Relaxed surfaces of FeCo6Ga5 (P-3m1)

Miller indices refer to the conventional cell with roughly a = 4.0 Å, c = 9.9 Å. A slab's termination, or an adsorbate's site, needn't be the most stable one. Unless it was free, the lattice is the bulk crystal's, which may come from another functional.

A (0001) slab (24 Co, 4 Fe and 20 Ga atoms, net moment 4.8 μB), relaxed in r2SCAN with the first 26 atoms held:
48
Lattice="4.0261 0 0 0 6.9735 0 0 0 33.9311" pbc="T T F"
Co 2.013 1.162 12.005
Co 0 4.649 12.005
Fe 0 0 12.829
Fe 2.013 3.487 12.829
Co 0 2.324 13.653
Co 2.013 5.811 13.653
Ga 2.013 1.162 14.435
Ga 0 4.649 14.435
Co 0 0 15.326
Co 2.013 3.487 15.326
Ga 0 2.324 16.125
Ga 2.013 5.811 16.125
Co 2.013 1.162 16.966
Co 0 4.649 16.966
Ga 0 0 17.777
Ga 2.013 3.487 17.777
Co 0 2.324 18.588
Co 2.013 5.811 18.588
Ga 2.013 1.162 19.429
Ga 0 4.649 19.429
Co 0 0 20.228
Co 2.013 3.487 20.228
Ga 0 2.324 21.118
Ga 2.013 5.811 21.118
Co 2.013 1.162 21.9
Co 0 4.649 21.9
Co 2.013 1.241 7.312
Ga 2.013 3.661 7.741
Ga 0 6.809 7.706
Co 0 2.231 8.585
Co 2.013 5.875 8.668
Ga 0 4.645 9.376
Ga 2.013 1.151 9.64
Co 2.013 3.51 10.301
Co 0 6.943 10.363
Ga 0 2.337 11.192
Ga 2.013 5.795 11.199
Fe 0 0.007 22.734
Fe 2.013 3.477 22.771
Co 2.013 5.841 23.548
Co 0 2.293 23.574
Ga 0 4.633 24.207
Ga 2.013 1.181 24.416
Co 0 6.89 25.219
Co 2.013 3.613 25.298
Ga 0 2.171 26.116
Ga 2.013 6.012 26.219
Co 0 4.624 26.538

A (0001) slab (12 Co, 2 Fe and 10 Ga atoms, net moment 2 μB), relaxed in r2SCAN with the first 12 atoms held:
24
Lattice="4.0261 0 0 -2.0131 3.4867 0 0 0 33.1322" pbc="T T F"
Ga 0 2.324 12.064
Co 2.013 1.162 12.846
Fe 0 0 13.67
Co 0 2.324 14.495
Ga 2.013 1.162 15.276
Co 0 0 16.167
Ga 0 2.324 16.966
Co 2.013 1.162 17.807
Ga 0 0 18.618
Co 0 2.324 19.429
Ga 2.013 1.162 20.27
Co 0 0 21.069
Ga 0 2.324 7.082
Co 2.013 1.162 7.998
Ga 0 0 8.579
Co 0 2.324 9.576
Ga 2.013 1.162 10.379
Co 0 0 11.167
Ga 0 2.324 21.996
Co 2.013 1.162 22.757
Fe 0 0 23.516
Co 0 2.324 24.489
Ga 2.013 1.162 25.261
Co 0 0 25.873

A (01-12) slab (48 Co, 8 Fe and 40 Ga atoms), relaxed in r2SCAN:
96
Lattice="4.0261 0 0 0 24.2117 0 0 0 26.4409" pbc="T T F"
Ga 0 2.711 7.176
Ga 0 14.817 7.176
Co 2.013 4.08 7.567
Co 2.013 16.186 7.567
Ga 0 5.444 7.915
Ga 0 17.55 7.915
Co 2.013 6.715 8.46
Co 2.013 18.821 8.46
Co 0 0.706 8.619
Co 0 12.812 8.619
Ga 0 8.067 8.775
Ga 0 20.173 8.775
Fe 2.013 2.106 8.925
Fe 2.013 14.212 8.925
Co 2.013 9.336 9.396
Co 2.013 21.442 9.396
Co 0 3.369 9.502
Co 0 15.475 9.502
Ga 0 10.674 9.809
Ga 0 22.779 9.809
Ga 2.013 4.703 9.922
Ga 2.013 16.808 9.922
Co 2.013 0.004 10.153
Co 2.013 12.11 10.153
Co 0 6.047 10.415
Co 0 18.153 10.415
Ga 2.013 7.374 10.807
Ga 2.013 19.48 10.807
Ga 0 1.353 10.9
Ga 0 13.459 10.9
Co 2.013 2.673 11.31
Co 2.013 14.779 11.31
Co 0 8.715 11.36
Co 0 20.821 11.36
Ga 2.013 10.098 11.738
Ga 2.013 22.204 11.738
Fe 0 4.03 11.822
Fe 0 16.136 11.822
Co 2.013 5.354 12.274
Co 0 11.377 12.296
Co 2.013 17.46 12.274
Co 0 23.483 12.296
Ga 2.013 0.633 12.683
Ga 2.013 12.739 12.683
Ga 0 6.668 12.786
Ga 0 18.774 12.786
Co 2.013 8.071 13.174
Co 2.013 20.177 13.174
Co 0 1.971 13.267
Co 0 14.077 13.267
Ga 2.013 3.375 13.655
Ga 2.013 15.48 13.655
Ga 0 9.41 13.758
Ga 0 21.516 13.758
Co 2.013 10.771 14.145
Co 2.013 22.877 14.145
Co 0 4.688 14.167
Co 0 16.794 14.167
Fe 2.013 6.013 14.619
Fe 2.013 18.119 14.619
Ga 0 12.05 14.703
Ga 0 24.156 14.703
Co 2.013 1.327 15.081
Co 0 7.369 15.131
Co 2.013 13.433 15.081
Co 0 19.475 15.131
Ga 2.013 8.689 15.541
Ga 2.013 20.795 15.541
Ga 0 2.668 15.634
Ga 0 14.774 15.634
Co 2.013 3.995 16.026
Co 2.013 16.101 16.026
Co 0 10.039 16.288
Co 0 22.144 16.288
Ga 0 5.34 16.519
Ga 0 17.446 16.519
Ga 2.013 11.475 16.632
Ga 2.013 23.581 16.632
Co 2.013 6.673 16.939
Co 2.013 18.779 16.939
Co 0 0.707 17.045
Co 0 12.812 17.045
Fe 0 7.937 17.516
Fe 0 20.042 17.516
Ga 2.013 1.976 17.666
Ga 2.013 14.081 17.666
Co 2.013 9.336 17.822
Co 2.013 21.442 17.822
Co 0 3.327 17.981
Co 0 15.433 17.981
Ga 2.013 4.599 18.526
Ga 2.013 16.705 18.526
Co 0 5.962 18.874
Co 0 18.068 18.874
Ga 2.013 7.332 19.265
Ga 2.013 19.438 19.265

A (10-10) slab (36 Co, 6 Fe and 30 Ga atoms), relaxed in r2SCAN:
72
Lattice="4.0261 0 0 0 19.7911 0 0 0 23.438" pbc="T T F"
Ga 0 6.558 6.985
Ga 0 16.453 6.985
Ga 0 1.52 7.051
Ga 0 11.416 7.051
Co 0 3.973 7.18
Co 0 8.977 7.169
Co 0 13.869 7.18
Co 0 18.873 7.169
Ga 2.013 5.027 8.056
Ga 2.013 14.922 8.056
Fe 2.013 0.047 8.213
Co 2.013 2.571 8.161
Co 2.013 7.511 8.19
Fe 2.013 9.943 8.213
Co 2.013 12.466 8.161
Co 2.013 17.407 8.19
Co 0 0.822 9.408
Co 0 5.768 9.385
Ga 0 8.281 9.433
Co 0 10.718 9.408
Co 0 15.664 9.385
Ga 0 18.177 9.433
Ga 0 3.286 9.459
Ga 0 13.181 9.459
Ga 2.013 1.635 10.54
Ga 2.013 6.598 10.532
Co 2.013 9.098 10.549
Ga 2.013 11.531 10.54
Ga 2.013 16.493 10.532
Co 2.013 18.994 10.549
Co 2.013 4.155 10.55
Co 2.013 14.051 10.55
Fe 0 0 11.719
Co 0 2.48 11.736
Ga 0 4.948 11.719
Co 0 7.415 11.702
Fe 0 9.896 11.719
Co 0 12.376 11.736
Ga 0 14.843 11.719
Co 0 17.311 11.702
Co 2.013 0.797 12.889
Ga 2.013 3.298 12.906
Co 2.013 5.74 12.888
Ga 2.013 8.26 12.898
Co 2.013 10.693 12.889
Ga 2.013 13.193 12.906
Co 2.013 15.636 12.888
Ga 2.013 18.156 12.898
Ga 0 1.615 14.005
Ga 0 6.61 13.979
Co 0 9.073 14.03
Ga 0 11.51 14.005
Ga 0 16.505 13.979
Co 0 18.969 14.03
Co 0 4.127 14.053
Co 0 14.023 14.053
Co 2.013 2.384 15.248
Fe 2.013 9.848 15.225
Co 2.013 12.28 15.248
Fe 2.013 19.744 15.225
Co 2.013 7.325 15.277
Co 2.013 17.22 15.277
Ga 2.013 4.869 15.382
Ga 2.013 14.764 15.382
Co 0 0.918 16.269
Co 0 5.922 16.258
Co 0 10.814 16.269
Co 0 15.818 16.258
Ga 0 8.375 16.387
Ga 0 18.271 16.387
Ga 0 3.338 16.453
Ga 0 13.233 16.453

A (01-11) slab (48 Co, 8 Fe and 40 Ga atoms, net moment 0.2 μB), relaxed in r2SCAN with the first 30 atoms held:
96
Lattice="4.0261 0 0 0 20.9837 0 0 0 27.3062" pbc="T T F"
Co 2.013 1.154 12.007
Co 0 4.672 12
Co 2.013 8.135 12.012
Co 0 11.646 12.007
Co 2.013 15.164 12
Co 0 18.627 12.012
Fe 0 2.317 12.829
Ga 2.013 5.812 12.83
Ga 0 9.315 12.828
Fe 2.013 12.809 12.829
Ga 0 16.304 12.83
Ga 2.013 19.807 12.828
Co 0 6.991 13.647
Co 2.013 17.483 13.647
Co 2.013 3.481 13.652
Co 2.013 10.455 13.659
Co 0 13.973 13.652
Co 0 20.947 13.659
Ga 2.013 1.189 14.459
Ga 0 4.605 14.488
Ga 2.013 8.143 14.474
Ga 0 11.681 14.459
Ga 2.013 15.097 14.488
Ga 0 18.635 14.474
Co 0 2.312 15.296
Co 2.013 5.831 15.288
Co 0 9.294 15.3
Co 2.013 12.804 15.296
Co 0 16.323 15.288
Co 2.013 19.786 15.3
Co 0 4.631 7.327
Co 0 11.621 7.318
Co 0 18.641 7.328
Ga 2.013 5.997 7.696
Ga 0 9.218 7.826
Ga 2.013 12.939 7.808
Ga 0 16.183 7.767
Ga 2.013 20.036 7.779
Ga 0 2.189 7.893
Co 2.013 3.581 8.611
Co 2.013 10.577 8.626
Co 2.013 17.58 8.588
Co 0 6.929 8.66
Co 0 13.932 8.693
Co 0 20.909 8.735
Fe 2.013 1.182 9.447
Ga 2.013 8.155 9.408
Ga 2.013 15.172 9.4
Fe 0 11.63 9.634
Ga 0 4.663 9.66
Ga 0 18.634 9.66
Co 0 2.31 10.346
Co 0 9.273 10.334
Co 0 16.294 10.312
Co 2.013 5.862 10.35
Co 2.013 12.832 10.375
Co 2.013 19.825 10.392
Ga 2.013 10.504 11.134
Ga 2.013 17.454 11.133
Ga 0 0.049 11.169
Ga 2.013 3.447 11.167
Ga 0 6.99 11.16
Ga 0 13.957 11.183
Fe 2.013 3.459 16.1
Ga 2.013 10.46 16.14
Fe 0 13.98 16.132
Ga 2.013 17.465 16.133
Ga 0 7.001 16.173
Ga 0 20.972 16.154
Co 0 4.611 16.943
Co 0 11.599 16.936
Co 0 18.624 16.915
Co 2.013 1.171 16.973
Co 2.013 8.176 16.983
Co 2.013 15.176 16.991
Ga 2.013 12.842 17.644
Ga 2.013 19.82 17.642
Ga 2.013 5.798 17.672
Ga 0 2.299 17.868
Ga 0 9.293 17.894
Ga 0 16.31 17.951
Co 2.013 3.524 18.572
Co 2.013 10.527 18.607
Co 2.013 17.592 18.582
Co 0 13.939 18.669
Co 0 20.876 18.721
Co 0 6.872 18.8
Fe 0 4.565 19.326
Fe 2.013 15.221 19.33
Ga 2.013 1.301 19.534
Ga 2.013 8.351 19.552
Ga 0 11.478 19.559
Ga 0 18.451 19.612
Co 2.013 5.939 20.01
Co 2.013 12.788 19.984
Co 2.013 19.84 19.965
